Relaxed crystal structures

BaHfTe2 (P63/mmc), relaxed in r2SCAN:
{"group": "P6_3/mmc", "cell": {"a": 4.345, "c": 15.481}, "sites": [["Ba", "2c", "1/3", "2/3", 0.25], ["Hf", "2a", 0, 0, 0], ["Te", "4f", "1/3", "2/3", 0.6]]}

BaHfTe2 (Cmcm), relaxed in r2SCAN:
{"group": "Cmcm", "cell": {"a": 5.14, "b": 43.067, "c": 5.138}, "sites": [["Hf", "4c", 0, 0.0197, 0.25], ["Hf", "4c", 0, 0.4804, 0.25], ["Te", "4c", 0, 0.9476, 0.25], ["Te", "4c", 0, 0.5526, 0.25], ["Ba", "4c", 0, 0.1286, 0.25], ["Te", "4c", 0, 0.3709, 0.25], ["Te", "4c", 0, 0.2089, 0.25], ["Ba", "4c", 0, 0.2906, 0.25]]}

BaHfTe2 (Cmcm), relaxed in r2SCAN:
{"group": "Cmcm", "cell": {"a": 5.153, "b": 216.274, "c": 5.155}, "sites": [["Hf", "4c", 0, 0.9331, 0.25], ["Hf", "4c", 0, 0.9686, 0.25], ["Hf", "4c", 0, 0.0039, 0.25], ["Hf", "4c", 0, 0.0393, 0.25], ["Hf", "4c", 0, 0.0747, 0.25], ["Hf", "4c", 0, 0.5669, 0.25], ["Hf", "4c", 0, 0.5314, 0.25], ["Hf", "4c", 0, 0.4961, 0.25], ["Hf", "4c", 0, 0.4608, 0.25], ["Hf", "4c", 0, 0.4253, 0.25], ["Te", "4c", 0, 0.9188, 0.25], ["Te", "4c", 0, 0.9543, 0.25], ["Te", "4c", 0, 0.9897, 0.25], ["Te", "4c", 0, 0.025, 0.25], ["Te", "4c", 0, 0.0605, 0.25], ["Te", "4c", 0, 0.5812, 0.25], ["Te", "4c", 0, 0.5457, 0.25], ["Te", "4c", 0, 0.5103, 0.25], ["Te", "4c", 0, 0.475, 0.25], ["Te", "4c", 0, 0.4396, 0.25], ["Ba", "4c", 0, 0.0962, 0.25], ["Te", "4c", 0, 0.1122, 0.25], ["Ba", "4c", 0, 0.1285, 0.25], ["Te", "4c", 0, 0.1447, 0.25], ["Ba", "4c", 0, 0.1609, 0.25], ["Te", "4c", 0, 0.1771, 0.25], ["Ba", "4c", 0, 0.1933, 0.25], ["Te", "4c", 0, 0.2095, 0.25], ["Ba", "4c", 0, 0.2257, 0.25], ["Te", "4c", 0, 0.2419, 0.25], ["Ba", "4c", 0, 0.2581, 0.25], ["Te", "4c", 0, 0.2743, 0.25], ["Ba", "4c", 0, 0.2905, 0.25], ["Te", "4c", 0, 0.3067, 0.25], ["Ba", "4c", 0, 0.3229, 0.25], ["Te", "4c", 0, 0.3391, 0.25], ["Ba", "4c", 0, 0.3553, 0.25], ["Te", "4c", 0, 0.3715, 0.25], ["Ba", "4c", 0, 0.3877, 0.25], ["Te", "4c", 0, 0.4037, 0.25]]}

BaHfTe2 (Pm), relaxed in r2SCAN:
{"group": "Pm", "cell": {"a": 7.162, "b": 7.354, "c": 44.77, "beta": 89.25}, "sites": [["Hf", "2c", 0, 0.25, 0], ["Hf", "2c", 0.4997, 0.25, 0], ["Hf", "1a", 0.2467, 0, 0.0386], ["Hf", "1a", 0.7468, 0, 0.0386], ["Hf", "1b", 0.2467, 0.5, 0.0386], ["Hf", "1b", 0.7468, 0.5, 0.0386], ["Hf", "1a", 0.2531, 0, 0.9614], ["Hf", "1a", 0.753, 0, 0.9614], ["Hf", "1b", 0.2531, 0.5, 0.9614], ["Hf", "1b", 0.753, 0.5, 0.9614], ["Te", "2c", -0.006, 0.25, 0.0687], ["Te", "2c", 0.4943, 0.25, 0.0686], ["Te", "2c", 0.0055, 0.25, 0.9312], ["Te", "2c", 0.5055, 0.25, 0.9312], ["Te", "1a", 0.2319, 0, 0.1505], ["Te", "1b", 0.2321, 0.5, 0.1508], ["Te", "2c", 0.7328, 0.2508, 0.1512], ["Hf", "1a", 0.9062, 0, 0.1906], ["Hf", "1b", 0.9077, 0.5, 0.1912], ["Hf", "2c", 0.4053, 0.2493, 0.1907], ["Te", "1a", 0.5794, 0, 0.2304], ["Te", "1b", 0.5769, 0.5, 0.2305], ["Te", "2c", 0.0792, 0.2489, 0.2309], ["Ba", "1a", 0.306, 0, 0.309], ["Ba", "1b", 0.8087, 0.5, 0.3092], ["Te", "1a", 0.8074, 0, 0.3101], ["Te", "1b", 0.3058, 0.5, 0.3098], ["Te", "1a", 0.3, 0, 0.3867], ["Te", "1b", 0.8003, 0.5, 0.3868], ["Ba", "1a", 0.7998, 0, 0.3871], ["Ba", "1b", 0.3005, 0.5, 0.3869], ["Ba", "1a", 0.2937, 0, 0.4651], ["Ba", "1b", 0.7937, 0.5, 0.4652], ["Te", "1a", 0.7936, 0, 0.4656], ["Te", "1b", 0.2937, 0.5, 0.4655], ["Te", "1a", 0.2872, 0, 0.5437], ["Te", "1b", 0.7872, 0.5, 0.5437], ["Ba", "1a", 0.7872, 0, 0.5436], ["Ba", "1b", 0.2872, 0.5, 0.5436], ["Ba", "1a", 0.2807, 0, 0.6219], ["Ba", "1b", 0.7807, 0.5, 0.6219], ["Te", "1a", 0.7807, 0, 0.6222], ["Te", "1b", 0.2807, 0.5, 0.6222], ["Te", "1a", 0.2743, 0, 0.7003], ["Te", "1b", 0.7743, 0.5, 0.7003], ["Ba", "1a", 0.7743, 0, 0.7003], ["Ba", "1b", 0.2743, 0.5, 0.7003], ["Ba", "1a", 0.2678, 0, 0.7786], ["Ba", "1b", 0.7679, 0.5, 0.7786], ["Te", "1a", 0.7678, 0, 0.779], ["Te", "1b", 0.2678, 0.5, 0.779], ["Te", "1a", 0.2617, 0, 0.8561], ["Te", "1b", 0.7617, 0.5, 0.8561], ["Ba", "1a", 0.7617, 0, 0.8561], ["Ba", "1b", 0.2617, 0.5, 0.8561]]}

BaHfTe2 (R-3), relaxed in r2SCAN:
{"group": "R-3", "cell": {"a": 16.397, "c": 11.378}, "sites": [["Hf", "18f", 0.123, 0.0869, 0.1151], ["Te", "18f", 0.206, 0.2753, 0.0007], ["Te", "18f", 0.8401, 0.8875, 0.2987], ["Ba", "18f", 0.6284, 0.7323, 0.1686]]}

BaHfTe2 (P63/mmc), relaxed in r2SCAN:
{"group": "P6_3/mmc", "cell": {"a": 4.174, "c": 16.503}, "sites": [["Ba", "2a", 0, 0, 0], ["Hf", "2c", "1/3", "2/3", 0.25], ["Te", "4f", "1/3", "2/3", 0.646]]}

BaHfTe2 (Cmcm), relaxed in r2SCAN:
{"group": "Cmcm", "cell": {"a": 5.135, "b": 45.552, "c": 5.135}, "sites": [["Hf", "4c", 0, 0.0185, 0.25], ["Hf", "4c", 0, 0.4814, 0.25], ["Te", "4c", 0, 0.9497, 0.25], ["Te", "4c", 0, 0.549, 0.25], ["Ba", "4c", 0, 0.8642, 0.25], ["Te", "4c", 0, 0.6348, 0.25], ["Te", "4c", 0, 0.7885, 0.25], ["Ba", "4c", 0, 0.7113, 0.25]]}

BaHfTe2 (Pmmn), relaxed in r2SCAN:
{"group": "Pmmn", "origin": 2, "cell": {"a": 5.137, "b": 5.142, "c": 43.06}, "sites": [["Ba", "2a", 0.25, 0.25, 0.0408], ["Ba", "2a", 0.25, 0.25, 0.2028], ["Ba", "2a", 0.25, 0.25, 0.878], ["Ba", "2b", 0.25, 0.75, 0.4599], ["Hf", "2a", 0.25, 0.25, 0.3118], ["Hf", "2a", 0.25, 0.25, 0.6882], ["Hf", "2b", 0.25, 0.75, 0.3511], ["Hf", "2b", 0.25, 0.75, 0.6489], ["Te", "2a", 0.25, 0.25, 0.1224], ["Te", "2a", 0.25, 0.25, 0.3838], ["Te", "2a", 0.25, 0.25, 0.616], ["Te", "2a", 0.25, 0.25, 0.7976], ["Te", "2a", 0.25, 0.25, 0.9595], ["Te", "2b", 0.25, 0.75, 0.2791], ["Te", "2b", 0.25, 0.75, 0.5392], ["Te", "2b", 0.25, 0.75, 0.7212]]}
